Relaxed surfaces of Ce2Co2Ge2C (C2/m)

Miller indices refer to the conventional cell with roughly a = 11.0 Å, b = 4.0 Å, c = 7.0 Å, beta = 129.5°. A slab's termination, or an adsorbate's site, needn't be the most stable one. Unless it was free, the lattice is the bulk crystal's, which may come from another functional.

A (001) slab (4 C, 8 Ce, 8 Co and 8 Ge atoms), relaxed in r2SCAN:
28
Lattice="5.8667 0 0 2.7712 7.5696 0 0 0 24.2304" pbc="T T F"
Ce 5.894 2.147 7.805
Ce 7.279 5.931 7.805
Ge 2.951 1.079 7.856
Ge 4.336 4.863 7.856
Co 3.074 3.186 8.969
Co 4.459 6.971 8.969
C 1.418 3.768 9.326
C 2.804 7.553 9.326
Co 4.275 0.568 9.776
Co 5.66 4.352 9.776
Ge 4.396 2.672 10.898
Ge 5.781 6.457 10.898
Ce 1.396 1.634 10.97
Ce 2.782 5.419 10.97
Ce 4.197 0.596 13.26
Ge 2.583 3.343 13.332
Ce 5.583 4.381 13.26
Ge 3.969 7.127 13.332
Co 1.319 1.663 14.455
Co 2.704 5.447 14.455
C 5.561 2.247 14.904
C 6.947 6.032 14.904
Co 3.906 2.829 15.261
Co 5.291 6.614 15.261
Ce 5.567 0.084 16.425
Ge 2.643 1.152 16.375
Ce 6.952 3.868 16.425
Ge 4.028 4.936 16.375
